Relaxed structures from a DFT study of S on O's site next to interstitial H in SiO2 (P3221)

They can include metastable forms, forms that only their symmetry keeps from distorting, and reference structures, such as a clean host or a free molecule. Many lattices were held, and may come from another functional. Learned potentials proposed many of the starting structures, and made any amorphous part.

A supercell with the defect (1 H, 95 O, 1 S and 48 Si atoms, charge -1), relaxed in r2SCAN:
145
Lattice="-12.2981 4.2602 0 -2.4596 -12.7805 0 7.3788 4.2602 10.8321" pbc="T T T"
Si -6.041 -10.514 0.027
Si -3.608 -6.283 0.015
Si -8.532 -6.222 0.027
Si -6.063 -2.022 0.019
Si -8.584 2.212 0.076
O -11.99 -6.054 0.573
O -9.49 -1.8 0.626
O -4.597 -1.718 0.619
O -7.073 2.428 0.607
O -11.96 2.491 0.64
O -4.578 -10.27 0.663
O -2.154 -6.054 0.67
O -7.089 -5.948 0.69
O -11.965 -2.469 1.136
O -2.14 -2.48 1.134
O -2.127 -11.071 1.152
O -9.548 -6.765 1.17
O -4.634 -6.761 1.166
O -7.017 -2.567 1.204
O -4.592 1.792 1.203
O -9.512 1.87 1.355
Si -3.576 -10.808 1.806
Si -11.022 -6.512 1.784
Si -6.084 -6.506 1.822
Si -1.114 -6.535 1.816
Si -8.492 -2.304 1.8
Si -3.6 -2.242 1.777
Si -6.075 1.99 1.799
Si -11.023 2.043 1.879
O -6.617 -7.896 2.442
O -1.585 -7.949 2.436
O -8.991 -3.713 2.401
O -4.164 -3.624 2.389
O -1.657 0.596 2.449
O -11.582 -7.864 2.467
O 0.752 -3.609 2.491
O -6.573 0.612 2.471
O -10.976 -5.353 2.908
O -8.434 -1.165 2.949
O -6.057 3.139 2.943
O -3.488 -9.693 2.966
O -6.015 -5.395 2.991
O -1.067 -5.417 2.98
O -3.534 -1.149 2.967
O 1.257 -1.076 3.025
Si -10.017 -4.22 3.548
Si -7.57 -8.51 3.594
Si -2.581 -8.511 3.584
Si -5.09 -4.215 3.578
Si -7.532 -0.008 3.619
Si -2.6 -0.005 3.616
Si -10.054 4.304 3.643
Si -0.16 -4.267 3.659
O -10.865 -2.957 4.049
O -3.557 -7.32 4.063
O -8.497 -7.351 4.222
O -6.02 -3.066 4.222
O -8.473 1.144 4.246
O -3.533 1.152 4.245
O -1.129 -3.131 4.282
O 1.324 1.184 4.31
O -4.143 -4.816 4.731
O -1.73 -9.104 4.82
O -9.164 -4.865 4.765
O 0.801 -4.831 4.82
O -6.601 -0.593 4.805
O -1.681 -0.62 4.792
O -9.088 3.649 4.763
O -4.184 3.636 4.76
Si -3.645 -6.252 5.281
Si 1.351 -6.259 5.387
Si -8.597 -6.236 5.391
Si -6.06 -1.982 5.424
Si -1.16 -2.005 5.441
Si -8.544 2.272 5.404
Si -3.636 2.266 5.412
Si 1.259 2.307 5.479
O -2.185 -6.06 5.918
O -9.391 -1.777 5.885
O -7.152 -5.968 6.044
O -4.582 -1.756 6.034
O -7.085 2.525 6.048
O 0.31 -1.768 6.06
O -2.193 2.516 6.089
O 2.729 2.473 6.105
O -4.735 -6.845 6.324
O -7.013 -2.501 6.62
O -2.143 -2.479 6.632
O 2.774 -2.489 6.584
O -4.642 1.742 6.563
O 0.258 1.806 6.649
O -7.108 5.991 6.553
S 0.336 -7.162 6.877
Si -6.097 -6.553 7.121
Si -8.527 -2.267 7.158
Si -3.623 -2.266 7.234
Si 1.311 -2.271 7.228
Si -6.095 1.997 7.215
Si 3.757 1.983 7.245
Si -1.223 1.96 7.261
Si -1.845 -6.389 7.51
O -9.022 -3.643 7.845
O -1.733 0.523 7.799
O -6.626 0.614 7.846
O -4.163 4.844 7.776
O -4.148 -3.647 7.857
O 0.819 -3.65 7.877
O 3.254 0.581 7.867
H -3.188 -6.002 8.013
O 0.478 4.797 7.964
O -5.951 -5.481 8.32
O 3.775 -5.389 8.316
O -3.606 -1.171 8.424
O 1.37 -1.152 8.397
O 3.893 3.048 8.448
O -6.002 3.097 8.397
O -1.108 -5.335 8.52
O -1.255 2.95 8.541
Si 2.334 -8.514 9.012
Si -5.052 -4.334 9.003
Si -7.565 -0.03 8.996
Si -2.646 -0.023 9.022
Si 2.321 -0.021 9.036
Si -5.047 4.254 8.996
Si -0.106 -4.246 9.062
Si -0.356 4.149 9.16
O -6.021 -3.21 9.649
O -3.558 1.156 9.635
O 3.831 -3.146 9.687
O -0.997 -3.049 9.691
O 1.396 1.13 9.68
O -5.966 5.401 9.655
O 1.419 -7.427 9.766
O -1.316 5.209 9.911
O -6.625 -0.697 10.13
O -4.162 -4.943 10.208
O 0.847 -4.859 10.222
O -1.711 -0.592 10.21
O 3.264 -0.638 10.196
O -4.084 3.659 10.153
O 5.783 3.657 10.153
O 0.688 3.59 10.262
Si -6.076 -2.065 10.783
Si -3.576 2.273 10.805
Si 6.262 2.272 10.809
